Relaxed surfaces of LaMn2Ge2 (I4/mmm)

Miller indices refer to the conventional cell with roughly a = 4.2 Å, c = 11.2 Å. A slab's termination, or an adsorbate's site, needn't be the most stable one. Unless it was free, the lattice is the bulk crystal's, which may come from another functional.

A (001) slab with S added as an adsorbate (Ge32La16Mn32S, net moment 0.3 μB), relaxed in RPBE with the first 42 atoms held:
81
Lattice="8.4782 0 0 0 8.4782 0 0 0 37.6739" pbc="T T F"
La 2.12 2.12 6.924
La 6.359 2.12 6.924
Ge 0 0.05 7.869
Ge 4.239 0.05 7.869
Ge 0 4.189 7.869
Ge 4.239 4.189 7.869
Mn 2.12 4.246 9.35
Mn 6.359 4.246 9.35
Mn 0 6.359 9.26
Mn 4.239 6.359 9.26
Mn 2.12 8.471 9.35
Mn 6.359 8.471 9.35
Mn 0 2.12 9.434
Mn 4.239 2.12 9.434
Ge 2.12 6.359 10.744
Ge 6.359 6.359 10.744
Ge 2.12 2.12 10.786
Ge 6.359 2.12 10.786
La 0 4.245 12.063
La 4.239 4.245 12.063
La 0 8.472 12.063
La 4.239 8.472 12.063
Ge 2.12 2.12 13.436
Ge 6.359 2.12 13.436
Ge 2.12 6.359 13.393
Ge 6.359 6.359 13.393
Mn 0 2.12 14.812
Mn 4.239 2.12 14.812
Mn 2.12 4.249 14.801
Mn 6.359 4.249 14.801
Mn 0 6.359 14.795
Mn 4.239 6.359 14.795
Mn 2.12 8.468 14.801
Mn 6.359 8.468 14.801
Ge 0 4.243 16.224
Ge 4.239 4.243 16.224
Ge 0 8.474 16.224
Ge 4.239 8.474 16.224
La 2.12 2.12 17.58
La 6.359 2.12 17.58
La 2.12 6.359 17.594
La 6.359 6.359 17.594
Ge 0 0.004 18.954
Ge 4.239 0.003 18.954
Ge 0 4.236 18.954
Ge 4.239 4.236 18.956
Mn 2.121 0.008 20.376
Mn 6.357 0.008 20.376
Mn 0 2.122 20.383
Mn 4.239 2.12 20.387
Mn 2.12 4.229 20.381
Mn 6.359 4.229 20.381
Mn 0 6.358 20.367
Mn 4.239 6.359 20.372
Ge 2.118 6.359 21.747
Ge 6.36 6.359 21.747
Ge 2.117 2.117 21.787
Ge 6.361 2.117 21.787
La 0 0.007 23.078
La 4.239 0.005 23.121
La 0 4.232 23.126
La 4.239 4.228 23.115
Ge 2.122 2.114 24.448
Ge 6.357 2.114 24.448
Ge 2.118 6.361 24.392
Ge 6.36 6.361 24.392
Mn 0 6.382 25.714
Mn 2.161 4.241 25.836
Mn 6.317 4.241 25.836
Mn 4.239 6.32 25.764
Mn 2.144 8.469 25.808
Mn 6.335 8.469 25.808
Mn 4.239 2.133 25.937
Mn 0 2.169 25.871
Ge 0 0.001 27.184
Ge 0 4.323 27.21
Ge 4.239 8.417 27.269
Ge 4.239 4.274 27.35
La 2.086 6.389 28.371
La 6.392 6.389 28.371
S 0 7.857 29.555
